Relaxed structures: Fm-3m NaCl(110) on P31c Si3N4(10-10)

2 cells of NaCl(110) on 1 of Si3N4(10-10), with [001] along [0001]; the film is strained by +1.1% and −1.4% in the plane and +0.6% along its normal. The learned potential PET-MAD placed the film on the substrate, for up to three pairs of terminations. DFT then relaxed up to 6 Å on each side of the interface, with the rest of the substrate held and the rest of the film rigid, and the same atoms of each slab alone.

The interface (20 Cl, 48 N, 20 Na and 36 Si atoms), relaxed in r2SCAN+rVV10:
124
Lattice="5.6136 0 0 0 7.7442 0 0 0 53.76" pbc="T T F"
Si 5.57 0.753 7.452
N 1.598 1.053 7.594
N 2.188 3.832 7.728
N 4.275 1.631 7.924
N 0.08 6.882 7.943
Si 2.639 2.337 8.076
N 2.951 6.314 8.3
Si 1.681 7.311 8.554
Si 2.659 4.718 9.043
Si 4.455 6.425 9.063
Si 4.406 1.581 9.742
N 4.346 4.861 9.739
N 2.893 2.305 9.893
N 0.167 2.429 10.231
N 1.585 7.73 10.223
N 4.462 7.704 10.237
N 1.467 4.974 10.357
Si 5.582 4.106 10.668
Si 1.6 1.611 10.755
Si 1.617 6.413 11.307
Si 4.442 7.4 11.91
N 0.223 6.506 12.328
N 3.018 6.502 12.306
N 5.298 3.872 12.401
N 1.53 1.687 12.476
N 4.337 1.158 12.781
Si 5.612 2.301 13.052
Si 5.612 5.221 13.436
Si 2.806 1.349 13.601
Si 2.806 6.173 13.985
N 1.53 5.03 14.256
N 2.491 0 14.636
N 4.337 5.559 14.561
N 0.218 2.664 14.738
N 3.025 2.628 14.759
Si 1.64 3.558 15.172
Si 4.447 2.557 15.75
Si 2.806 0.222 16.322
Si 4.447 5.501 16.294
N 4.337 1.028 16.567
N 1.644 3.872 16.872
N 4.45 3.872 16.872
N 0.218 6.324 16.893
N 3.025 6.324 16.851
N 1.53 1.028 17.177
Si 5.612 0.222 17.421
Si 1.64 5.501 17.45
Si 1.64 2.557 17.993
Si 4.447 3.558 18.571
N 0.218 2.628 18.985
N 3.025 2.664 19.006
N 5.298 0 19.107
N 1.53 5.559 19.183
N 4.337 5.03 19.488
Si 5.612 6.173 19.758
Si 5.612 1.349 20.142
Si 2.806 5.221 20.308
Si 2.806 2.301 20.692
N 1.53 1.158 20.962
N 4.361 1.724 21.279
N 2.51 3.882 21.372
N 0.21 6.504 21.44
N 3.034 6.503 21.43
Si 1.637 7.405 21.837
Si 4.429 6.415 22.456
Si 4.418 1.635 23.011
Si 2.78 4.106 23.091
N 4.276 4.97 23.427
N 4.396 0.002 23.527
N 2.981 2.443 23.536
N 1.645 7.721 23.499
N 0.091 2.336 23.907
N 1.538 4.876 24.003
Si 1.632 1.58 24.078
Si 5.499 4.667 24.697
Si 1.648 6.457 24.668
Si 4.435 7.334 25.202
N 0.12 6.313 25.438
Si 5.487 2.251 25.717
N 1.488 1.548 25.829
N 2.877 6.838 25.8
N 5.197 3.814 26.132
N 4.357 1.042 26.204
Si 2.71 0.658 26.559
Na 0.71 5.632 27.563
Cl 2.22 0.233 28.55
Na 4.784 3.429 28.504
Cl 2.162 3.767 28.681
Cl 5.162 5.705 30.28
Cl 5.027 1.847 30.609
Na 2.394 5.679 30.568
Na 2.206 1.98 30.681
Na 5.102 7.629 32.433
Na 5.118 3.828 32.466
Cl 2.291 7.651 32.461
Cl 2.308 3.851 32.574
Na 2.303 1.876 34.481
Cl 5.11 1.876 34.481
Na 2.303 5.748 34.481
Cl 5.11 5.748 34.481
Cl 2.303 3.812 36.455
Na 5.11 3.812 36.455
Cl 2.303 7.684 36.455
Na 5.11 7.684 36.455
Na 2.303 1.876 38.429
Cl 5.11 1.876 38.429
Na 2.303 5.748 38.429
Cl 5.11 5.748 38.429
Cl 2.303 3.812 40.403
Na 5.11 3.812 40.403
Cl 2.303 7.684 40.403
Na 5.11 7.684 40.403
Na 2.3 1.877 42.347
Na 2.3 5.749 42.347
Cl 5.11 1.875 42.393
Cl 5.11 5.747 42.393
Cl 2.305 3.813 44.328
Cl 2.305 7.685 44.328
Na 5.116 3.815 44.419
Na 5.116 7.687 44.419
Na 2.305 1.874 46.155
Na 2.305 5.746 46.155
Cl 5.113 1.876 46.348
Cl 5.113 5.748 46.348

The strained slab of Fm-3m NaCl(110) alone (20 Cl and 20 Na atoms), relaxed in r2SCAN+rVV10:
40
Lattice="5.6136 0 0 0 7.7442 0 0 0 32" pbc="T T F"
Cl 2.317 3.813 7.095
Cl 2.317 7.685 7.095
Na 5.121 3.814 7.285
Na 5.121 7.686 7.285
Na 2.317 1.879 9.023
Na 2.317 5.751 9.023
Cl 5.122 1.88 9.114
Cl 5.122 5.752 9.114
Cl 2.316 3.814 11.051
Na 5.124 3.816 11.092
Cl 2.316 7.686 11.051
Na 5.124 7.688 11.092
Na 2.317 1.879 13.038
Cl 5.124 1.879 13.038
Na 2.317 5.751 13.038
Cl 5.124 5.751 13.038
Cl 2.317 3.815 15.012
Na 5.124 3.815 15.012
Cl 2.317 7.687 15.012
Na 5.124 7.687 15.012
Na 2.317 1.879 16.986
Cl 5.124 1.879 16.986
Na 2.317 5.751 16.986
Cl 5.124 5.751 16.986
Cl 2.317 3.815 18.96
Na 5.124 3.815 18.96
Cl 2.317 7.687 18.96
Na 5.124 7.687 18.96
Na 2.314 1.88 20.904
Na 2.314 5.752 20.904
Cl 5.124 1.878 20.95
Cl 5.124 5.75 20.95
Cl 2.319 3.816 22.886
Cl 2.319 7.688 22.886
Na 5.13 3.818 22.977
Na 5.13 7.69 22.977
Na 2.319 1.877 24.712
Na 2.319 5.749 24.712
Cl 5.127 1.879 24.905
Cl 5.127 5.751 24.905

The interface (20 Cl, 48 N, 20 Na and 36 Si atoms), relaxed in r2SCAN+rVV10:
124
Lattice="5.6136 0 0 0 7.7442 0 0 0 53.76" pbc="T T F"
N 0.843 6.242 6.965
N 1.518 1.291 7.148
N 2.784 3.973 7.545
Si 0.678 0.008 7.655
Si 1.839 5.329 7.847
Si 1.753 2.566 8.157
Si 4.159 3.574 8.815
N 0.137 2.799 9.052
N 5.445 0 9.198
N 3.015 2.407 9.354
N 1.544 5.553 9.521
N 4.273 5.07 9.72
Si 5.596 6.179 9.975
Si 5.58 1.431 10.243
Si 2.796 5.232 10.638
Si 2.785 2.238 11.004
N 1.443 1.181 11.217
N 4.348 1.651 11.504
N 2.494 3.848 11.608
N 0.181 6.541 11.662
N 2.994 6.516 11.757
Si 1.587 7.454 12.119
Si 4.447 6.429 12.704
Si 4.447 1.629 13.248
Si 2.806 4.094 13.276
N 4.337 4.9 13.521
N 1.644 0 13.826
N 4.45 0 13.826
N 0.218 2.452 13.847
N 3.025 2.452 13.805
N 1.53 4.9 14.131
Si 1.64 1.629 14.404
Si 5.612 4.094 14.375
Si 1.64 6.429 14.947
Si 4.447 7.431 15.525
N 0.218 6.5 15.939
N 3.025 6.536 15.96
N 1.53 1.687 16.137
N 5.298 3.872 16.061
N 4.337 1.158 16.442
Si 5.612 2.301 16.712
Si 5.612 5.221 17.096
Si 2.806 1.349 17.262
Si 2.806 6.173 17.646
N 1.53 5.03 17.916
N 4.337 5.559 18.221
N 2.491 0 18.297
N 3.025 2.628 18.42
N 0.218 2.664 18.399
Si 1.64 3.558 18.833
Si 4.447 2.557 19.411
Si 2.806 0.222 19.983
Si 4.447 5.501 19.954
N 4.337 1.028 20.227
N 1.644 3.872 20.532
N 4.45 3.872 20.532
N 3.025 6.324 20.511
N 0.218 6.324 20.553
N 1.53 1.028 20.838
Si 5.612 0.222 21.082
Si 1.64 5.501 21.111
Si 1.604 2.567 21.649
Si 4.366 3.582 22.241
N 0.157 2.638 22.604
N 2.946 2.691 22.709
N 5.313 7.715 22.749
N 1.531 5.509 22.858
N 4.239 5.051 23.15
Si 5.585 6.105 23.354
Si 5.579 1.352 23.721
Si 2.76 5.286 24.122
Si 2.764 2.338 24.4
N 1.435 1.228 24.684
N 4.306 1.659 24.823
N 0.195 6.297 25.004
N 2.638 3.884 25.21
N 2.927 6.663 25.291
Si 1.352 7.446 25.562
Si 4.53 6.468 26.177
Si 4.751 1.54 26.455
N 5.587 0.12 26.807
Si 3.317 4.002 26.856
N 4.294 5.275 27.274
N 3.986 2.549 27.43
Cl 1.732 4.123 28.362
Na 5.22 7.426 29.111
Cl 2.42 7.637 29.065
Na 4.904 3.817 29.158
Na 2.347 1.746 30.914
Na 2.32 5.753 30.93
Cl 5.165 1.812 30.995
Cl 5.134 5.633 31.105
Cl 2.356 3.728 32.885
Na 5.165 3.701 32.994
Cl 2.337 7.612 32.994
Na 5.142 7.623 32.977
Na 2.347 1.794 34.948
Cl 5.154 1.794 34.948
Na 2.347 5.666 34.948
Cl 5.154 5.666 34.948
Cl 2.347 3.73 36.922
Na 5.154 3.73 36.922
Cl 2.347 7.602 36.922
Na 5.154 7.602 36.922
Na 2.347 1.794 38.896
Cl 5.154 1.794 38.896
Na 2.347 5.666 38.896
Cl 5.154 5.666 38.896
Cl 2.347 3.73 40.87
Na 5.154 3.73 40.87
Cl 2.347 7.602 40.87
Na 5.154 7.602 40.87
Na 2.344 1.795 42.813
Na 2.344 5.667 42.813
Cl 5.154 1.793 42.859
Cl 5.154 5.665 42.859
Cl 2.349 3.731 44.795
Cl 2.349 7.603 44.795
Na 5.16 3.733 44.886
Na 5.16 7.605 44.886
Na 2.349 1.792 46.622
Na 2.349 5.664 46.622
Cl 5.158 1.794 46.815
Cl 5.158 5.666 46.815
